Relaxed structures from a DFT study of Co(CH2CHCH2) adsorbed on Co/Si-terminated CoSi(100) precovered with 8.5 SiCl per nm²

They can include metastable forms and reference structures, such as a clean host or a free molecule. Learned potentials proposed many of the starting structures, and made any amorphous part.

A slab (C3Cl10Co49H5Si58), relaxed in rev-vdW-DF2 with the first 48 atoms held:
125
Lattice="12.4992 0 0 -3.1248 9.3744 0 0 0 25" pbc="T T F"
Co 0 2.219 6
Co 6.25 2.219 6
Co 3.125 5.344 6
Co 9.374 5.344 6
Co 0 8.469 6
Co 6.25 8.469 6
Si 0.983 0 6.055
Si 7.232 0 6.055
Si 4.107 3.125 6.055
Si 10.357 3.125 6.055
Si 0.983 6.25 6.055
Si 7.232 6.25 6.055
Si 4.687 0.58 6.874
Si 10.937 0.58 6.874
Co 2.468 1.562 6.929
Co 8.718 1.562 6.929
Si 1.562 3.704 6.874
Si 7.812 3.704 6.874
Co -0.657 4.687 6.929
Co 5.593 4.687 6.929
Si -1.562 6.829 6.874
Si 4.687 6.829 6.874
Co 2.468 7.812 6.929
Co 8.718 7.812 6.929
Co 4.687 2.468 8.21
Co 10.937 2.468 8.21
Co 1.562 5.593 8.21
Co 7.812 5.593 8.21
Co -1.562 8.718 8.21
Co 4.687 8.718 8.21
Si 0.58 1.562 8.264
Si 6.829 1.562 8.264
Si 3.704 4.687 8.264
Si 9.954 4.687 8.264
Si 0.58 7.812 8.264
Si 6.829 7.812 8.264
Co 5.344 0 9.139
Co 11.594 0 9.139
Si 3.125 0.983 9.084
Si 9.374 0.983 9.084
Co 2.219 3.125 9.139
Co 8.469 3.125 9.139
Si 0 4.107 9.084
Si 6.25 4.107 9.084
Co -0.906 6.25 9.139
Co 5.344 6.25 9.139
Si 3.125 7.232 9.084
Si 9.374 7.232 9.084
Co 0.015 2.221 10.418
Co 6.232 2.216 10.424
Co 3.149 5.348 10.442
Co 9.347 5.336 10.401
Co 0.013 8.466 10.411
Co 6.253 8.451 10.44
Si 0.986 0.015 10.472
Si 4.101 3.133 10.501
Si 10.371 3.107 10.486
Si 0.993 6.252 10.468
Si 7.214 6.253 10.493
Si 4.121 9.365 10.475
Si 4.671 0.573 11.307
Si 10.965 0.58 11.302
Co 8.778 1.546 11.34
Si 1.582 3.707 11.298
Si 7.804 3.706 11.284
Co -0.65 4.663 11.347
Si -1.557 6.809 11.252
Si 4.696 6.801 11.325
Co 2.47 7.837 11.344
Co 8.717 7.81 11.349
Co 2.494 1.564 11.367
Co 5.573 4.67 11.408
Si 6.863 1.572 12.584
Si 9.893 4.741 12.599
Co 1.546 5.584 12.585
Co -1.556 8.654 12.551
Si 0.603 1.598 12.731
Co 4.714 2.392 12.738
Co 11.007 2.467 12.683
Co 7.796 5.6 12.671
Si 0.546 7.762 12.718
Si 6.838 7.82 12.73
Co 4.751 8.694 12.669
Si 3.732 4.644 12.863
Si 3.143 7.245 13.428
Co 2.225 3.087 13.493
Co 8.514 3.092 13.517
Co -0.995 6.109 13.501
Si 9.438 7.102 13.489
Si 3.048 0.874 13.556
Si 9.486 0.929 13.568
Si 6.304 3.98 13.557
Si 0.112 4.063 13.593
Co 8.558 9.358 13.566
Co 2.175 9.353 13.704
Co 5.408 6.102 13.771
Si 7.375 0.098 14.745
Si 10.427 3.596 14.653
Si 5.303 1.919 14.939
Co 2.867 5.649 14.867
Si 7.405 6.226 14.886
Si -1.966 9.306 15.024
H 2.097 2.864 15.246
C 1.162 3.53 15.244
Si 7.598 2.369 15.419
Si -0.835 7.285 15.4
Si 1.562 7.692 15.369
Si 8.099 8.354 15.436
H 0.421 2.867 15.704
Si 4.707 6.141 15.884
C 1.441 4.746 16.016
H 0.568 5.33 16.313
Cl 8.27 5.145 16.455
Cl 10.828 3.049 16.62
Cl 4.794 8.327 16.579
Cl 4.314 1.985 16.755
C 2.621 4.905 16.774
Cl 1.263 0.91 16.908
H 3.267 4.047 16.941
Cl -1.31 6.588 17.325
Cl 1.785 8.166 17.428
Cl 7.827 2.168 17.488
Cl 7.933 8.676 17.469
H 2.589 5.631 17.589
Cl 5.425 5.506 17.73

A slab (C3Cl10Co49H5Si58), relaxed in rev-vdW-DF2 with the first 48 atoms held:
125
Lattice="12.4992 0 0 -3.1248 9.3744 0 0 0 25" pbc="T T F"
Co 0 2.219 6
Co 6.25 2.219 6
Co 3.125 5.344 6
Co 9.374 5.344 6
Co 0 8.469 6
Co 6.25 8.469 6
Si 0.983 0 6.055
Si 7.232 0 6.055
Si 4.107 3.125 6.055
Si 10.357 3.125 6.055
Si 0.983 6.25 6.055
Si 7.232 6.25 6.055
Si 4.687 0.58 6.874
Si 10.937 0.58 6.874
Co 2.468 1.562 6.929
Co 8.718 1.562 6.929
Si 1.562 3.704 6.874
Si 7.812 3.704 6.874
Co -0.657 4.687 6.929
Co 5.593 4.687 6.929
Si -1.562 6.829 6.874
Si 4.687 6.829 6.874
Co 2.468 7.812 6.929
Co 8.718 7.812 6.929
Co 4.687 2.468 8.21
Co 10.937 2.468 8.21
Co 1.562 5.593 8.21
Co 7.812 5.593 8.21
Co -1.562 8.718 8.21
Co 4.687 8.718 8.21
Si 0.58 1.562 8.264
Si 6.829 1.562 8.264
Si 3.704 4.687 8.264
Si 9.954 4.687 8.264
Si 0.58 7.812 8.264
Si 6.829 7.812 8.264
Co 5.344 0 9.139
Co 11.594 0 9.139
Si 3.125 0.983 9.084
Si 9.374 0.983 9.084
Co 2.219 3.125 9.139
Co 8.469 3.125 9.139
Si 0 4.107 9.084
Si 6.25 4.107 9.084
Co -0.906 6.25 9.139
Co 5.344 6.25 9.139
Si 3.125 7.232 9.084
Si 9.374 7.232 9.084
Co 0.03 2.211 10.439
Co 6.223 2.2 10.442
Si 10.387 3.085 10.441
Co 3.153 5.339 10.425
Co 9.328 5.345 10.372
Co 0.007 8.476 10.431
Co 6.248 8.455 10.431
Si 0.993 0.025 10.492
Si 4.101 3.099 10.515
Si 0.999 6.275 10.466
Si 7.204 6.262 10.501
Si 4.109 9.355 10.486
Si 10.931 0.581 11.277
Co 8.741 1.557 11.327
Si 1.608 3.701 11.288
Si 7.782 3.691 11.28
Co -0.614 4.705 11.301
Si -1.579 6.822 11.286
Si 4.708 6.792 11.312
Co 8.701 7.817 11.34
Si 4.67 0.555 11.357
Co 2.514 1.561 11.397
Co 5.59 4.63 11.389
Co 2.459 7.827 11.362
Si 9.95 4.644 12.407
Si 6.869 1.58 12.626
Co 10.972 2.474 12.633
Co 1.559 5.606 12.574
Co -1.531 8.683 12.585
Co 7.805 5.542 12.666
Co 4.75 8.691 12.656
Si 0.62 1.548 12.827
Co 4.689 2.346 12.815
Si 3.707 4.588 12.821
Si 0.551 7.766 12.823
Si 6.842 7.741 12.887
Si 0.132 4.065 13.415
Si 3.192 7.162 13.409
Si 9.463 0.922 13.531
Co 5.34 6.09 13.545
Si 9.391 7.344 13.493
Co 8.425 9.357 13.475
Co 2.174 3.103 13.553
Si 6.276 4.026 13.629
Co 8.561 3.201 13.658
Co -1.114 6.061 13.669
Si 2.994 0.872 13.779
Co 2.285 9.309 13.757
Si 9.022 5.314 14.627
Si 10.682 3.619 14.66
Si 4.349 9.369 14.786
Co 2.95 5.532 14.871
Si 5.381 1.907 14.972
Si 7.672 2.262 15.441
C 1.676 3.012 15.518
Si 1.865 7.639 15.458
Si 9.06 9.322 15.506
Si -0.453 7.123 15.567
H 0.741 2.457 15.659
Si 4.903 5.991 15.701
Si -1.15 9.327 15.873
H 2.509 2.462 15.96
C 1.631 4.368 16.022
H 0.659 4.862 16.019
Cl 5.164 8.203 16.454
Cl 11.047 3.065 16.618
Cl 8.619 5.848 16.569
C 2.656 4.91 16.818
Cl 4.587 2.061 16.876
H 3.423 4.229 17.177
Cl 8.13 9.167 17.347
Cl 7.995 2.439 17.473
Cl 5.685 5.313 17.506
H 2.425 5.733 17.496
Cl -0.715 6.285 17.479
Cl 2.186 8.268 17.457
Cl 2.112 0.424 17.912

A slab (C3Cl10Co49H5Si58), relaxed in rev-vdW-DF2 with the first 48 atoms held:
125
Lattice="12.4992 0 0 -3.1248 9.3744 0 0 0 25" pbc="T T F"
Co 0 2.219 6
Co 6.25 2.219 6
Co 3.125 5.344 6
Co 9.374 5.344 6
Co 0 8.469 6
Co 6.25 8.469 6
Si 0.983 0 6.055
Si 7.232 0 6.055
Si 4.107 3.125 6.055
Si 10.357 3.125 6.055
Si 0.983 6.25 6.055
Si 7.232 6.25 6.055
Si 4.687 0.58 6.874
Si 10.937 0.58 6.874
Co 2.468 1.562 6.929
Co 8.718 1.562 6.929
Si 1.562 3.704 6.874
Si 7.812 3.704 6.874
Co -0.657 4.687 6.929
Co 5.593 4.687 6.929
Si -1.562 6.829 6.874
Si 4.687 6.829 6.874
Co 2.468 7.812 6.929
Co 8.718 7.812 6.929
Co 4.687 2.468 8.21
Co 10.937 2.468 8.21
Co 1.562 5.593 8.21
Co 7.812 5.593 8.21
Co -1.562 8.718 8.21
Co 4.687 8.718 8.21
Si 0.58 1.562 8.264
Si 6.829 1.562 8.264
Si 3.704 4.687 8.264
Si 9.954 4.687 8.264
Si 0.58 7.812 8.264
Si 6.829 7.812 8.264
Co 5.344 0 9.139
Co 11.594 0 9.139
Si 3.125 0.983 9.084
Si 9.374 0.983 9.084
Co 2.219 3.125 9.139
Co 8.469 3.125 9.139
Si 0 4.107 9.084
Si 6.25 4.107 9.084
Co -0.906 6.25 9.139
Co 5.344 6.25 9.139
Si 3.125 7.232 9.084
Si 9.374 7.232 9.084
Co 0.02 2.223 10.415
Co 6.239 2.211 10.442
Co 9.333 5.318 10.403
Co 3.147 5.359 10.448
Co 6.229 8.448 10.44
Co 0.022 8.464 10.403
Si 0.999 0.019 10.45
Si 4.108 3.137 10.503
Si 10.37 3.109 10.472
Si 7.207 6.233 10.491
Si 0.998 6.26 10.47
Si 4.11 9.364 10.5
Si -1.568 6.789 11.245
Si 4.67 0.577 11.312
Si 10.984 0.583 11.279
Co 8.77 1.539 11.342
Si 1.583 3.712 11.298
Si 7.789 3.678 11.32
Co -0.659 4.667 11.337
Co 8.718 7.811 11.314
Co 2.492 1.569 11.361
Co 5.575 4.676 11.416
Si 4.684 6.819 11.361
Co 2.505 7.838 11.374
Co -1.565 8.633 12.497
Si 9.855 4.725 12.588
Co 1.529 5.59 12.583
Si 6.839 7.812 12.637
Si 6.872 1.502 12.679
Si 0.612 1.584 12.729
Co 4.707 2.418 12.727
Co 11.032 2.502 12.654
Co 7.764 5.599 12.691
Si 0.529 7.746 12.708
Co 4.757 8.721 12.826
Si 3.717 4.655 12.854
Si 9.628 0.954 13.456
Co 2.218 3.087 13.488
Co -1.028 6.075 13.515
Si 9.425 7.114 13.478
Si 3.127 7.297 13.525
Si 3.029 0.857 13.562
Co 8.519 3.012 13.58
Si 0.121 4.05 13.582
Si 6.301 3.972 13.581
Co 8.649 9.295 13.564
Co 2.079 9.355 13.598
Co 5.389 6.104 13.778
Si 10.425 3.714 14.667
Co 2.852 5.603 14.84
Si 5.288 1.831 14.916
Si 7.344 6.462 14.877
Si -1.977 9.315 14.998
Si 5.047 9.196 15.089
H 2.104 2.868 15.296
C 1.174 3.521 15.26
Si 1.51 7.822 15.337
Si -0.847 7.302 15.388
Si 7.424 8.809 15.402
Si 7.562 2.066 15.475
H 0.405 2.873 15.697
Si 4.702 5.906 15.914
C 1.408 4.773 15.987
H 0.521 5.366 16.208
Cl 8.37 5.536 16.427
Cl 4.158 2.052 16.636
Cl 10.808 3.192 16.64
C 2.557 4.984 16.789
Cl 1.199 0.87 16.895
Cl 4.655 7.91 16.946
H 3.149 4.118 17.076
Cl -1.237 6.656 17.348
Cl 1.68 8.348 17.378
Cl 7.735 9.053 17.442
Cl 7.747 2.384 17.529
Cl 5.506 4.99 17.593
H 2.485 5.766 17.551

A slab (C3Cl10Co49H5Si58), relaxed in rev-vdW-DF2 with the first 48 atoms held:
125
Lattice="12.4992 0 0 -3.1248 9.3744 0 0 0 25" pbc="T T F"
Co 0 2.219 6
Co 6.25 2.219 6
Co 3.125 5.344 6
Co 9.374 5.344 6
Co 0 8.469 6
Co 6.25 8.469 6
Si 0.983 0 6.055
Si 7.232 0 6.055
Si 4.107 3.125 6.055
Si 10.357 3.125 6.055
Si 0.983 6.25 6.055
Si 7.232 6.25 6.055
Si 4.687 0.58 6.874
Si 10.937 0.58 6.874
Co 2.468 1.562 6.929
Co 8.718 1.562 6.929
Si 1.562 3.704 6.874
Si 7.812 3.704 6.874
Co -0.657 4.687 6.929
Co 5.593 4.687 6.929
Si -1.562 6.829 6.874
Si 4.687 6.829 6.874
Co 2.468 7.812 6.929
Co 8.718 7.812 6.929
Co 4.687 2.468 8.21
Co 10.937 2.468 8.21
Co 1.562 5.593 8.21
Co 7.812 5.593 8.21
Co -1.562 8.718 8.21
Co 4.687 8.718 8.21
Si 0.58 1.562 8.264
Si 6.829 1.562 8.264
Si 3.704 4.687 8.264
Si 9.954 4.687 8.264
Si 0.58 7.812 8.264
Si 6.829 7.812 8.264
Co 5.344 0 9.139
Co 11.594 0 9.139
Si 3.125 0.983 9.084
Si 9.374 0.983 9.084
Co 2.219 3.125 9.139
Co 8.469 3.125 9.139
Si 0 4.107 9.084
Si 6.25 4.107 9.084
Co -0.906 6.25 9.139
Co 5.344 6.25 9.139
Si 3.125 7.232 9.084
Si 9.374 7.232 9.084
Co 0.004 2.245 10.418
Co 6.279 2.219 10.417
Co 9.391 5.339 10.419
Co 3.147 5.355 10.438
Co 6.225 8.444 10.44
Co -0.002 8.464 10.416
Si 0.976 0.03 10.471
Si 4.114 3.144 10.456
Si 10.366 3.152 10.504
Si 7.236 6.216 10.489
Si 0.989 6.252 10.498
Si 4.104 9.355 10.492
Si 4.666 0.551 11.278
Si 10.947 0.573 11.29
Co 8.744 1.526 11.332
Co 2.434 1.585 11.316
Si 1.567 3.716 11.294
Si 7.842 3.684 11.293
Si -1.554 6.84 11.264
Si 4.67 6.803 11.339
Co 8.738 7.796 11.302
Co -0.643 4.688 11.374
Co 5.608 4.684 11.408
Co 2.486 7.824 11.382
Co 4.732 2.395 12.507
Co 10.971 2.452 12.599
Co 1.563 5.556 12.616
Si 6.856 7.761 12.624
Co -1.552 8.797 12.591
Si 6.897 1.468 12.733
Si 3.752 4.646 12.746
Co 7.889 5.529 12.666
Si 0.566 7.8 12.726
Co 4.68 8.599 12.749
Si 0.567 1.695 12.841
Si 10.061 4.593 12.941
Co -0.96 6.275 13.417
Si 9.462 7.101 13.388
Si 3.064 0.989 13.501
Si 9.46 0.966 13.538
Co 8.496 2.998 13.454
Co 2.303 3.098 13.489
Si 6.342 3.921 13.53
Co 8.488 9.284 13.508
Co 5.281 0.03 13.617
Si 2.974 7.235 13.653
Si 0.129 4.112 13.777
Co 5.465 6.178 13.859
Si 5.269 2.026 14.778
Co 2.969 5.254 14.833
Si 7.529 6.148 14.82
Si 5.498 8.379 14.846
Si -2.318 9.313 14.946
H 0.815 6.348 15.381
Si -1.031 7.477 15.364
Si 0.929 8.884 15.397
Si 7.755 8.39 15.466
Si 8.626 2.865 15.589
Si 3.374 3.124 15.55
C 0.213 4.303 15.701
C 1.18 5.432 15.846
Si 4.674 5.865 15.933
H -0.757 4.568 16.147
H 0.562 3.37 16.152
Cl 8.474 4.946 16.51
Cl 0.884 1.118 16.658
Cl 7.016 2.026 16.764
Cl 10.209 2.272 16.796
C 2.198 5.666 16.781
Cl 4.414 8.127 16.759
H 2.349 6.704 17.079
Cl -1.281 6.833 17.359
Cl 1.391 9.139 17.421
H 2.433 4.931 17.548
Cl 7.925 8.401 17.545
Cl 3.289 2.765 17.629
Cl 5.495 5.289 17.735

A slab (Cl10Co48Si58), relaxed in rev-vdW-DF2 with the first 48 atoms held:
116
Lattice="12.4992 0 0 -3.1248 9.3744 0 0 0 25" pbc="T T F"
Co 0 2.219 6
Co 6.25 2.219 6
Co 3.125 5.344 6
Co 9.374 5.344 6
Co 0 8.469 6
Co 6.25 8.469 6
Si 0.983 0 6.055
Si 7.232 0 6.055
Si 4.107 3.125 6.055
Si 10.357 3.125 6.055
Si 0.983 6.25 6.055
Si 7.232 6.25 6.055
Si 4.687 0.58 6.874
Si 10.937 0.58 6.874
Co 2.468 1.562 6.929
Co 8.718 1.562 6.929
Si 1.562 3.704 6.874
Si 7.812 3.704 6.874
Co -0.657 4.687 6.929
Co 5.593 4.687 6.929
Si -1.562 6.829 6.874
Si 4.687 6.829 6.874
Co 2.468 7.812 6.929
Co 8.718 7.812 6.929
Co 4.687 2.468 8.21
Co 10.937 2.468 8.21
Co 1.562 5.593 8.21
Co 7.812 5.593 8.21
Co -1.562 8.718 8.21
Co 4.687 8.718 8.21
Si 0.58 1.562 8.264
Si 6.829 1.562 8.264
Si 3.704 4.687 8.264
Si 9.954 4.687 8.264
Si 0.58 7.812 8.264
Si 6.829 7.812 8.264
Co 5.344 0 9.139
Co 11.594 0 9.139
Si 3.125 0.983 9.084
Si 9.374 0.983 9.084
Co 2.219 3.125 9.139
Co 8.469 3.125 9.139
Si 0 4.107 9.084
Si 6.25 4.107 9.084
Co -0.906 6.25 9.139
Co 5.344 6.25 9.139
Si 3.125 7.232 9.084
Si 9.374 7.232 9.084
Co 0.008 2.223 10.412
Co 6.26 2.222 10.435
Co 9.385 5.332 10.419
Co 3.145 5.364 10.432
Co 6.232 8.449 10.433
Co 0.002 8.467 10.421
Si 0.974 0.007 10.475
Si 7.228 0.002 10.498
Si 4.111 3.149 10.484
Si 10.358 3.129 10.493
Si 7.234 6.214 10.503
Si 0.995 6.266 10.476
Si 4.668 0.585 11.287
Si 10.952 0.557 11.292
Co 8.726 1.522 11.345
Co 2.444 1.568 11.314
Si 1.564 3.716 11.281
Si 7.837 3.674 11.299
Co -0.633 4.672 11.334
Si -1.544 6.799 11.276
Si 4.69 6.836 11.33
Co 8.745 7.779 11.325
Co 5.601 4.684 11.415
Co 2.487 7.861 11.364
Co 4.726 2.422 12.601
Co 10.972 2.43 12.582
Co 1.597 5.621 12.595
Si 6.856 7.816 12.631
Co -1.555 8.703 12.6
Co 7.885 5.514 12.667
Si 0.577 7.778 12.732
Si 6.871 1.487 12.835
Si 0.562 1.61 12.824
Si 3.718 4.72 12.766
Co 4.684 8.69 12.775
Si 10.046 4.572 12.915
Si 3.026 0.897 13.432
Si 9.496 7.037 13.427
Co 8.507 2.985 13.477
Co 2.259 3.081 13.45
Si 0.104 4.073 13.534
Co -0.875 6.157 13.463
Si 3.055 7.186 13.532
Si 9.459 0.931 13.55
Si 6.361 3.897 13.567
Co 8.526 9.257 13.559
Co 5.184 0.028 13.69
Co 5.39 6.257 13.71
Si 7.493 6.306 14.781
Si 4.787 2.075 14.912
Si 5.261 8.2 14.966
Si -2.168 9.123 14.984
Si 4.947 4.846 15.419
Si -0.838 7.21 15.441
Si 2.937 3.607 15.452
Si 1.147 8.57 15.522
Si 7.562 8.562 15.467
Si 8.765 2.99 15.618
Cl 1.142 1.174 16.513
Cl 10.608 2.725 16.548
Cl 8.458 5.094 16.463
Cl 4.158 8.056 16.734
Cl 7.419 2.023 16.895
Cl 1.967 4.248 17.167
Cl 5.429 5.007 17.438
Cl -1.015 6.412 17.36
Cl 7.9 8.671 17.511
Cl 1.225 9.326 17.47
